Relaxed surfaces of Hf3SnO8 (P-1)

Miller indices refer to the conventional cell with roughly a = 8.5 Å, b = 5.1 Å, c = 7.4 Å, alpha = 83.5°, beta = 92.6°, gamma = 119.8°. A slab's termination, or an adsorbate's site, needn't be the most stable one. Unless it was free, the lattice is the bulk crystal's, which may come from another functional.

A (001) slab (12 Hf, 32 O and 4 Sn atoms), relaxed in r2SCAN:
48
Lattice="5.1395 0 0 0.7949 7.3402 0 0 0 28.5473" pbc="T T F"
O 4.827 5.301 7.516
O 2.305 2.423 7.717
O 2.305 6.366 7.905
Hf 1.258 4.357 8.147
Sn 0.963 0.974 8.153
O 5.105 2.762 8.466
O 4.303 0.432 8.832
Hf 4.002 6.094 9.146
O 2.878 4.256 9.571
Hf 3.553 2.282 9.68
O 2.03 0.82 9.87
O 5.627 5.007 9.925
O 4.831 1.865 11.222
O 3.32 6.148 11.311
Hf 1.775 4.714 11.492
O 2.461 2.745 11.644
Hf 1.356 0.773 11.864
O 0.964 6.539 12.172
O 5.234 4.174 12.637
Hf 3.995 2.614 13.11
Sn 4.403 6.04 13.15
O 2.991 0.649 13.168
O 2.828 4.688 13.494
O 0.542 1.548 13.65
O 5.392 5.792 14.897
O 3.106 2.652 15.053
Sn 1.532 1.3 15.397
Hf 1.939 4.726 15.438
O 2.943 6.691 15.38
O 0.7 3.167 15.911
O 4.97 0.801 16.376
Hf 4.579 6.567 16.684
O 3.473 4.595 16.903
Hf 4.159 2.626 17.055
O 2.614 1.193 17.236
O 1.103 5.475 17.325
O 0.307 2.334 18.622
O 3.904 6.52 18.678
Hf 2.381 5.058 18.867
O 3.057 3.085 18.977
Hf 1.932 1.246 19.402
O 1.632 6.908 19.715
O 0.829 4.578 20.081
Hf 4.677 2.983 20.4
Sn 4.972 6.366 20.394
O 3.63 0.974 20.642
O 3.63 4.918 20.83
O 1.107 2.039 21.032

A (1-12) slab (24 Hf, 64 O and 8 Sn atoms), relaxed in r2SCAN:
96
Lattice="7.3832 0 0 1.5594 13.0547 0 0 0 25.9786" pbc="T T F"
O 4.337 9.731 7.531
O 7.132 3.269 7.639
O 2.563 12.266 7.697
O 2.52 2.083 7.889
O 5.34 5.674 7.886
O 6.94 8.512 7.883
O 1.524 5.806 8.17
O 6.083 12.278 8.152
Hf 1.466 3.691 8.495
Hf 6.021 10.157 8.538
Sn 2.697 10.267 8.499
Hf 2.642 0.209 8.554
Sn 7.026 6.705 8.672
Hf 5.558 3.694 8.788
O 8.146 10.794 8.788
Hf 8.131 12.899 8.802
Hf 3.602 6.491 8.897
O 5.608 1.655 9.236
O 3.536 4.391 9.179
O 2.657 8.336 9.264
O 0.867 0.658 9.678
O 6.987 4.749 9.749
O 4.061 11.23 9.696
O 5.262 7.294 9.804
O 3.325 0.79 10.443
O 1.557 3.279 10.518
O 7.732 7.378 10.501
O 6.105 9.885 10.601
O 3.024 6.276 10.843
O 7.542 12.624 10.757
O 5.075 3.451 11.037
O 2.05 10.139 11.2
Hf 5.048 1.369 11.346
Hf 2.026 8.073 11.326
Hf 3.193 4.304 11.416
Sn 1.551 1.311 11.453
Hf 5.972 7.798 11.645
Hf 7.121 4.129 11.729
Hf 4.157 10.784 11.699
Sn 7.592 10.833 11.712
O 7.074 2.024 11.893
O 4.108 8.698 12.027
O 6.162 5.885 12.224
O 3.232 12.545 12.274
O 3.044 2.344 12.516
O 1.445 4.797 12.524
O 7.547 8.885 12.589
O 5.837 11.435 12.684
O 3.86 4.958 13.295
O 2.15 7.508 13.39
O 5.093 0.994 13.462
O 8.252 11.596 13.454
O 6.465 3.848 13.704
O 3.535 10.508 13.754
O 5.589 7.695 13.952
O 1.063 1.314 14.086
Hf 2.576 12.264 14.25
Sn 2.105 5.56 14.267
Hf 5.54 5.609 14.28
Hf 3.725 8.595 14.333
Sn 6.587 2.027 14.526
Hf 3.09 1.969 14.633
Hf 6.504 12.089 14.563
Hf 7.671 8.32 14.653
O 7.647 6.254 14.779
O 4.622 12.942 14.942
O 6.673 10.117 15.136
O 2.155 3.769 15.221
O 3.592 6.508 15.378
O 6.581 0.059 15.461
O 4.813 2.549 15.535
O 1.965 9.015 15.478
O 4.435 9.099 16.174
O 2.71 11.644 16.23
O 7.271 2.681 16.3
O 5.636 5.163 16.282
O 2.53 1.683 16.743
O 7.04 8.057 16.715
O 6.161 12.002 16.8
Hf 6.095 9.902 17.082
Hf 1.566 3.494 17.176
O 1.551 5.599 17.19
Hf 4.139 12.699 17.191
Sn 2.671 9.688 17.307
Hf 5.496 3.129 17.425
Hf 3.676 6.236 17.441
Sn 7 6.126 17.479
Hf 8.231 12.702 17.484
O 3.614 4.115 17.827
O 8.173 10.588 17.809
O 5.618 1.255 18.089
O 2.758 7.881 18.096
O 4.357 10.719 18.092
O 1.006 0.069 18.339
O 7.134 4.127 18.281
O 5.36 6.662 18.448

A (3-10) slab (24 Hf, 64 O and 8 Sn atoms), relaxed in r2SCAN:
96
Lattice="7.4423 0 0 -1.2428 13.2274 0 0 0 25.7345" pbc="T T F"
O 2.862 0.86 7.588
O 6.038 7.424 7.591
O 1.262 8.855 7.74
O 4.181 5.093 7.807
O -0.312 11.768 7.755
O 5.62 2.169 7.897
O 0.304 5.026 8.137
O 3.428 11.644 8.099
Sn 0.39 7.145 8.371
Hf 4.592 0.531 8.484
Hf 1.367 10.646 8.528
Hf 5.803 4.012 8.632
Hf 1.243 0.465 8.713
Hf 4.448 7.08 8.714
Hf 2.388 4.375 8.752
Sn 5.352 10.995 8.823
O 2.343 6.488 8.958
O 1.375 2.546 9.108
O 4.478 9.128 9.172
O 5.395 13.075 9.18
O 4.019 3.516 9.726
O -0.365 10.204 9.671
O 1.396 12.627 9.669
O 5.713 5.978 9.798
O 2.074 9.978 10.327
O 0.372 7.601 10.376
O 4.624 0.887 10.524
O 6.476 3.315 10.475
O 1.764 4.629 10.678
O 4.758 11.16 10.823
O 3.801 7.314 10.94
O 0.752 0.755 10.977
Sn 0.865 2.841 11.162
Hf 3.762 9.408 11.25
Hf 1.857 6.541 11.367
Hf 0.266 9.528 11.471
Hf 5.033 13.114 11.451
Hf 2.838 0.01 11.618
Hf 4.694 2.92 11.568
Sn 5.736 6.589 11.711
O 2.755 2.135 11.906
O 5.825 8.676 11.934
O 0.584 11.466 12.071
O 4.839 4.818 12.177
O 1.861 8.48 12.415
O 0.071 6.048 12.459
O 3.234 12.554 12.548
O 6.117 1.74 12.587
O 0.824 3.388 13.147
O 2.464 5.801 13.187
O 3.837 9.875 13.32
O 5.627 12.307 13.276
O 2.102 0.309 13.557
O 5.114 6.889 13.663
O 4.186 2.993 13.828
O -0.127 9.679 13.801
Sn -0.038 11.766 14.023
Hf 4.103 5.118 14.116
Hf 2.247 2.208 14.167
Hf 0.665 5.241 14.284
Hf 5.432 8.827 14.264
Hf 3.841 11.814 14.368
Hf 1.936 8.947 14.484
Sn 6.076 2.287 14.573
O 6.189 4.372 14.757
O 1.897 11.041 14.795
O 0.94 7.195 14.912
O 5.177 0.499 15.057
O 2.317 4.241 15.21
O 0.465 1.812 15.259
O 3.624 8.377 15.407
O 5.326 10.754 15.359
O -0.015 12.377 15.937
O 2.922 1.612 16.009
O 4.302 5.728 16.065
O 6.063 8.151 16.063
O 5.566 2.582 16.626
O 0.303 5.28 16.554
O 1.22 9.227 16.562
O 3.355 11.867 16.776
Sn 0.346 7.36 16.911
Hf 4.552 0.753 16.983
Hf 5.698 4.663 17.021
Hf 1.25 11.275 17.02
Hf 1.138 1.116 17.102
Hf 4.331 7.709 17.206
Hf 2.349 4.597 17.251
Sn 5.308 11.21 17.364
O 6.637 0.102 17.598
O 2.27 6.711 17.636
O 1.321 2.959 17.838
O 2.76 0.035 17.927
O 6.01 6.587 17.979
O 4.436 9.5 17.995
O 4.079 4.267 18.146
O -0.34 10.931 18.144
